Relaxed structures: Fm-3m YN(100) on P3121 AlAsO4(01-12)

6 cells of YN(100) on 1 of AlAsO4(01-12), with [001] along [2-1-10]; the film is strained by +1.5% and −3.7% in the plane and +0.8% along its normal. The learned potential PET-MAD placed the film on the substrate, for up to three pairs of terminations. DFT then relaxed up to 6 Å on each side of the interface, with the rest of the substrate held and the rest of the film rigid, and the same atoms of each slab alone.

The interface (18 Al, 18 As, 60 N, 72 O and 60 Y atoms), relaxed in r2SCAN+rVV10:
228
Lattice="4.9585 0 0 0 14.1191 0 0 0 57.6" pbc="T T F"
O 3.459 9.316 6.977
O 2.095 3.025 7.443
O 4.76 0.698 7.882
O 4.281 5.431 7.871
O 1.508 7.55 7.895
As 3.171 4.163 8.278
As 2.613 8.801 8.25
Al 0.727 2.214 8.361
O 2.534 13.107 8.427
Al 0.78 6.212 8.734
O 0.008 12.183 8.739
As 4.095 13.603 8.835
O 4.285 3.105 8.979
O 1.953 4.907 9.141
O 1.782 10.094 9.068
Al 1.63 11.778 9.16
O 3.569 8.296 9.6
O 1.459 1.613 9.83
O 0.967 6.855 10.385
O 3.972 13.967 10.49
O 1.796 12.07 11.129
Al 3.614 8.933 11.212
O 4.242 5.036 11.298
As 1.125 1.987 11.428
O 4.547 10.475 11.537
Al 2.819 13.523 11.726
O 1.927 3.401 11.806
As 0.222 6.349 11.774
O 4.486 2.2 11.867
O 2.071 9.417 11.926
O 1.722 0.654 12.246
Al 3.6 3.691 12.164
O 4.238 7.649 12.23
As 1.114 10.758 12.155
O 1.236 5.972 13.068
O 3.72 13.052 13.141
O 1.241 11.162 13.786
O 3.716 4.123 13.86
O 1.759 2.447 14.697
O 4.201 9.442 14.682
Al 1.12 6.404 14.764
As 3.593 13.457 14.773
O 4.437 0.767 15.069
O 2.001 7.886 15.091
As 2.731 3.742 15.168
Al 0.239 10.801 15.168
O 2.001 13.716 15.245
O 4.437 6.716 15.268
Al 1.12 1.079 15.572
O 1.759 5.036 15.639
As 3.593 8.146 15.563
O 4.201 12.161 15.654
O 3.716 3.36 16.476
O 1.241 10.44 16.55
O 3.72 8.55 17.195
O 1.236 1.511 17.268
O 1.722 6.83 18.09
O 4.238 13.954 18.106
Al 3.6 3.792 18.172
As 1.114 10.845 18.182
O 4.48 5.274 18.499
O 1.958 12.274 18.477
As 0.252 1.13 18.576
Al 2.718 8.189 18.576
O 1.958 4.104 18.676
O 4.48 11.104 18.654
O 4.238 2.424 19.047
As 1.114 5.533 18.971
Al 3.6 12.586 18.981
O 1.722 9.549 19.063
O 1.236 0.748 19.884
O 3.72 7.828 19.958
O 1.241 5.938 20.603
O 3.716 13.018 20.677
O 4.192 4.327 21.268
Al 1.146 1.266 21.561
As 3.548 8.284 21.556
O 1.724 11.417 21.574
O 2.02 2.773 21.789
O 4.365 9.731 21.776
O 4.458 1.625 22.029
Al 0.177 5.647 21.952
O 1.954 8.53 21.989
As 2.729 12.695 22.01
As 3.611 3.062 22.203
Al 1.045 9.998 22.314
O 1.812 14.027 22.409
O 4.194 7.04 22.48
O 1.119 5.273 23.395
O 3.578 12.294 23.405
O 3.826 3.706 23.74
O 0.965 10.188 24.027
O 2.221 1.77 24.686
O 0.274 14.062 24.817
As 1.292 5.735 24.979
O 2.244 7.123 25.023
Al 3.939 12.927 25.019
Al 3.171 3.124 25.239
As 0.451 10.106 25.593
As 1.395 0.758 25.824
O 2.11 4.512 25.826
O 4.875 6.109 25.901
O 4.296 8.862 25.889
O 4.575 11.546 26.005
O 2.67 13.595 26.068
Al 3.541 7.284 26.185
O 4.206 3.069 26.593
O 1.776 10.156 26.576
N 3.063 6.995 27.974
Y 3.117 4.441 28.127
Y 0.468 2.226 28.324
Y 3.002 9.43 28.413
Y 0.554 11.648 28.408
Y 2.993 13.963 28.445
Y 0.591 6.922 28.463
N 0.4 13.956 28.634
N 2.805 2.187 28.713
N 0.514 4.642 28.673
N 0.388 9.263 28.744
N 2.954 11.679 28.753
Y 2.98 2.245 30.95
Y 0.53 4.562 30.919
N 0.546 6.93 30.91
Y 0.508 14.009 30.945
N 0.476 2.231 31.026
N 3.011 4.625 31.041
Y 3.017 6.92 30.984
N 2.972 9.247 30.995
Y 0.518 9.304 30.962
N 0.512 11.65 31.032
Y 2.998 11.661 30.987
N 2.974 14.006 31.031
Y 0.514 2.232 33.44
N 2.993 2.232 33.44
N 0.514 4.585 33.44
Y 2.993 4.585 33.44
Y 0.514 6.939 33.44
N 2.993 6.939 33.44
N 0.514 9.292 33.44
Y 2.993 9.292 33.44
Y 0.514 11.645 33.44
N 2.993 11.645 33.44
N 0.514 13.998 33.44
Y 2.993 13.998 33.44
N 0.514 2.232 35.902
Y 2.993 2.232 35.902
Y 0.514 4.585 35.902
N 2.993 4.585 35.902
N 0.514 6.939 35.902
Y 2.993 6.939 35.902
Y 0.514 9.292 35.902
N 2.993 9.292 35.902
N 0.514 11.645 35.902
Y 2.993 11.645 35.902
Y 0.514 13.998 35.902
N 2.993 13.998 35.902
Y 0.514 2.232 38.364
N 2.993 2.232 38.364
N 0.514 4.585 38.364
Y 2.993 4.585 38.364
Y 0.514 6.939 38.364
N 2.993 6.939 38.364
N 0.514 9.292 38.364
Y 2.993 9.292 38.364
Y 0.514 11.645 38.364
N 2.993 11.645 38.364
N 0.514 13.998 38.364
Y 2.993 13.998 38.364
N 0.514 2.232 40.826
Y 2.993 2.232 40.826
Y 0.514 4.585 40.826
N 2.993 4.585 40.826
N 0.514 6.939 40.826
Y 2.993 6.939 40.826
Y 0.514 9.292 40.826
N 2.993 9.292 40.826
N 0.514 11.645 40.826
Y 2.993 11.645 40.826
Y 0.514 13.998 40.826
N 2.993 13.998 40.826
Y 0.514 2.232 43.289
N 2.993 2.232 43.289
N 0.514 4.585 43.289
Y 2.993 4.585 43.289
Y 0.514 6.939 43.289
N 2.993 6.939 43.289
N 0.514 9.292 43.289
Y 2.993 9.292 43.289
Y 0.514 11.645 43.289
N 2.993 11.645 43.289
N 0.514 13.998 43.289
Y 2.993 13.998 43.289
N 0.514 2.232 45.751
Y 2.993 2.232 45.751
Y 0.514 4.585 45.751
N 2.993 4.585 45.751
N 0.514 6.939 45.751
Y 2.993 6.939 45.751
Y 0.514 9.292 45.751
N 2.993 9.292 45.751
N 0.514 11.645 45.751
Y 2.993 11.645 45.751
Y 0.514 13.998 45.751
N 2.993 13.998 45.751
Y 0.519 2.23 48.217
N 2.987 2.233 48.233
N 0.508 4.586 48.233
Y 2.998 4.583 48.217
Y 0.519 6.937 48.217
N 2.987 6.939 48.233
N 0.508 9.292 48.233
Y 2.998 9.29 48.217
Y 0.519 11.643 48.217
N 2.987 11.645 48.233
N 0.508 13.999 48.233
Y 2.998 13.996 48.217
N 0.511 2.23 50.573
Y 2.993 2.228 50.619
Y 0.513 4.582 50.619
N 2.99 4.583 50.573
N 0.511 6.936 50.573
Y 2.993 6.935 50.619
Y 0.513 9.288 50.619
N 2.99 9.289 50.573
N 0.511 11.643 50.573
Y 2.993 11.641 50.619
Y 0.513 13.994 50.619
N 2.99 13.996 50.573

The strained slab of Fm-3m YN(100) alone (60 N and 60 Y atoms), relaxed in r2SCAN+rVV10:
120
Lattice="4.9585 0 0 0 14.1191 0 0 0 35.84" pbc="T T F"
Y 0.512 2.234 6.894
N 2.979 2.236 6.941
N 0.503 4.588 6.943
Y 2.989 4.586 6.895
Y 0.513 6.94 6.894
N 2.978 6.943 6.941
N 0.502 9.295 6.94
Y 2.99 9.293 6.894
Y 0.512 11.646 6.894
N 2.978 11.648 6.942
N 0.501 14.001 6.942
Y 2.99 14 6.894
N 0.509 2.238 9.281
Y 2.987 2.235 9.299
Y 0.508 4.588 9.298
N 2.988 4.591 9.282
N 0.507 6.945 9.28
Y 2.989 6.942 9.297
Y 0.508 9.295 9.299
N 2.988 9.297 9.281
Y 2.988 11.648 9.296
N 0.508 11.65 9.28
Y 0.508 14.001 9.296
N 2.988 14.004 9.28
Y 0.509 2.237 11.767
N 2.988 2.237 11.767
N 0.509 4.59 11.767
Y 2.988 4.59 11.767
Y 0.509 6.944 11.767
N 2.988 6.944 11.767
N 0.509 9.297 11.767
Y 2.988 9.297 11.767
Y 0.509 11.65 11.767
N 2.988 11.65 11.767
N 0.509 14.003 11.767
Y 2.988 14.003 11.767
N 0.509 2.237 14.229
Y 2.988 2.237 14.229
Y 0.509 4.59 14.229
N 2.988 4.59 14.229
N 0.509 6.944 14.229
Y 2.988 6.944 14.229
Y 0.509 9.297 14.229
N 2.988 9.297 14.229
N 0.509 11.65 14.229
Y 2.988 11.65 14.229
Y 0.509 14.003 14.229
N 2.988 14.003 14.229
Y 0.509 2.237 16.691
N 2.988 2.237 16.691
N 0.509 4.59 16.691
Y 2.988 4.59 16.691
Y 0.509 6.944 16.691
N 2.988 6.944 16.691
N 0.509 9.297 16.691
Y 2.988 9.297 16.691
Y 0.509 11.65 16.691
N 2.988 11.65 16.691
N 0.509 14.003 16.691
Y 2.988 14.003 16.691
N 0.509 2.237 19.154
Y 2.988 2.237 19.154
Y 0.509 4.59 19.154
N 2.988 4.59 19.154
N 0.509 6.944 19.154
Y 2.988 6.944 19.154
Y 0.509 9.297 19.154
N 2.988 9.297 19.154
N 0.509 11.65 19.154
Y 2.988 11.65 19.154
Y 0.509 14.003 19.154
N 2.988 14.003 19.154
Y 0.509 2.237 21.616
N 2.988 2.237 21.616
N 0.509 4.59 21.616
Y 2.988 4.59 21.616
Y 0.509 6.944 21.616
N 2.988 6.944 21.616
N 0.509 9.297 21.616
Y 2.988 9.297 21.616
Y 0.509 11.65 21.616
N 2.988 11.65 21.616
N 0.509 14.003 21.616
Y 2.988 14.003 21.616
N 0.509 2.237 24.078
Y 2.988 2.237 24.078
Y 0.509 4.59 24.078
N 2.988 4.59 24.078
N 0.509 6.944 24.078
Y 2.988 6.944 24.078
Y 0.509 9.297 24.078
N 2.988 9.297 24.078
N 0.509 11.65 24.078
Y 2.988 11.65 24.078
Y 0.509 14.003 24.078
N 2.988 14.003 24.078
Y 0.514 2.235 26.544
Y 2.993 4.588 26.544
Y 0.514 6.942 26.544
Y 2.993 9.295 26.544
Y 0.514 11.648 26.544
Y 2.993 14.001 26.544
N 2.982 2.238 26.56
N 0.502 4.591 26.56
N 2.982 6.944 26.56
N 0.502 9.297 26.56
N 2.982 11.65 26.56
N 0.502 14.004 26.56
N 0.505 2.235 28.9
Y 2.987 2.234 28.947
Y 0.508 4.587 28.947
N 2.984 4.588 28.9
N 0.505 6.941 28.9
Y 2.987 6.94 28.947
Y 0.508 9.293 28.947
N 2.984 9.294 28.9
N 0.505 11.648 28.9
Y 2.987 11.646 28.947
Y 0.508 13.999 28.947
N 2.984 14.001 28.9
